Relaxed structures from a DFT study of a vacancy of Si in SiO2 (P3221)

They can include metastable forms, forms that only their symmetry keeps from distorting, and reference structures, such as a clean host or a free molecule. Many lattices were held, and may come from another functional. Learned potentials proposed many of the starting structures, and made any amorphous part.

A supercell with the defect (96 O and 47 Si atoms), relaxed in r2SCAN:
143
Lattice="-12.2981 4.2602 0 -2.4596 -12.7805 0 7.3788 4.2602 10.8321" pbc="T T T"
Si -6.051 -10.527 0.009
Si -11.024 -2.079 0.014
Si -8.428 2.123 0.022
Si -13.432 -6.184 0.059
Si -8.618 -6.114 0.094
O -2.228 -6.461 0.341
O -4.597 -10.219 0.631
O -7.104 -5.936 0.622
O -4.518 -1.792 0.611
O -11.915 2.511 0.621
O -9.566 -1.915 0.658
O -6.979 2.275 0.696
O -12.134 -5.586 0.876
O -4.711 -6.961 0.983
O -12.042 -2.672 1.115
O -2.046 -2.449 1.147
O -9.502 1.642 1.129
O -2.155 -10.897 1.227
O -7.036 -2.293 1.151
O -4.497 1.641 1.202
O -9.623 -6.231 1.353
Si -1.241 -6.592 1.612
Si -6.085 -6.54 1.72
Si -3.629 -10.708 1.833
Si -3.517 -2.288 1.772
Si -8.481 -2.1 1.83
Si -10.903 2.074 1.807
Si -5.947 1.878 1.864
Si -11.041 -5.899 2.081
O -6.708 -7.842 2.425
O -1.189 -5.178 2.401
O -3.961 -3.717 2.379
O -1.682 0.668 2.442
O -1.726 -7.796 2.561
O -6.38 0.541 2.638
O 0.801 -3.424 2.669
O -10.65 3.362 2.741
O -11.446 -7.307 2.777
O -8.781 -3.372 2.755
O -8.553 -0.821 2.803
O -5.865 -5.426 2.86
O -3.505 -1.184 2.947
O -3.604 -9.594 3.006
O -5.948 3.059 2.955
O -10.863 -4.718 3.24
Si -0.313 -4.314 3.438
Si -4.986 -4.254 3.508
Si -7.485 -8.589 3.619
Si -2.562 -0.05 3.591
Si -9.923 4.481 3.637
Si -2.672 -8.464 3.682
Si -7.538 0.073 3.663
Si -9.583 -3.952 4.025
O -5.89 -3.008 3.987
O -3.618 -7.329 4.328
O -1.267 -3.35 4.299
O -3.507 1.01 4.341
O 1.244 1.154 4.314
O -8.392 1.292 4.273
O 0.405 -5.516 4.367
O -8.444 -7.646 4.483
O -3.954 3.567 4.643
O -8.735 -5.133 4.676
O -1.575 -0.743 4.665
O -1.736 -9.103 4.836
O -4.23 -4.827 4.819
O -9.071 3.757 4.812
O -6.833 -0.735 4.872
O -9.541 -2.822 5.274
Si -6.117 -2.115 5.312
Si -1.212 -2.14 5.375
Si -3.558 2.216 5.409
Si -8.442 -6.435 5.535
Si -3.656 -6.187 5.468
Si 1.287 2.297 5.452
Si -8.544 2.377 5.462
O 0.582 -5.226 5.787
O 0.285 -2.016 5.944
O -2.178 -5.871 6.023
O -2.102 2.498 6.041
O 2.776 2.527 6.041
O -4.724 -1.817 6.07
O -7.104 2.63 6.142
O -7.014 -6.193 6.231
O -7.109 -2.909 6.312
O 0.326 -6.473 6.486
O -4.629 1.809 6.55
O -2.227 -2.48 6.579
O 2.738 -2.459 6.597
O -4.523 -6.707 6.726
Si -8.665 -2.631 6.694
O 0.362 1.758 6.657
O -7.082 6.054 6.67
Si -1.191 -6.344 7.196
Si -3.689 -2.275 7.225
Si 1.248 -2.273 7.209
Si -6.082 2.008 7.23
Si -1.124 1.992 7.216
Si 3.733 2.012 7.247
Si -5.983 -6.579 7.4
O -8.569 -1.249 7.634
O -9.152 -3.779 7.711
O -6.654 0.591 7.745
O -1.596 -7.801 7.775
O -1.719 0.61 7.783
O 3.209 0.619 7.849
O -4.157 -3.657 7.906
O -3.967 4.779 8.021
O 0.724 -3.527 8.075
O 1.2 -1.007 8.205
O -1.176 -5.282 8.409
O -3.612 -1.131 8.367
O -5.942 3.062 8.448
O -1.007 3.12 8.36
O 3.749 3.097 8.452
O -5.947 -5.445 8.56
Si -7.7 -0.265 8.642
Si -0.018 4.254 8.94
Si 2.299 -8.538 8.987
Si 2.263 -0.067 8.962
Si -2.652 0.023 8.957
Si -5.024 4.211 9.107
Si -4.935 -4.325 9.157
Si -0.259 -4.189 9.174
O 3.6 -3.501 9.431
O 1.446 -7.325 9.624
O -3.58 1.19 9.571
O -5.953 5.417 9.641
O -0.991 5.302 9.665
O -6.799 -0.949 9.824
O 1.419 1.03 9.779
O -1.242 -3.134 9.917
O 3.203 -0.934 9.946
O -5.707 -3.218 10.008
O 1.001 3.622 10.019
O -1.673 -0.544 10.1
O 5.763 3.663 10.119
O -3.895 -4.988 10.192
O 0.664 -4.907 10.289
O -4.194 3.619 10.361
Si 3.654 -2.348 10.579
Si 1.398 2.271 10.804
Si 6.309 2.296 10.79
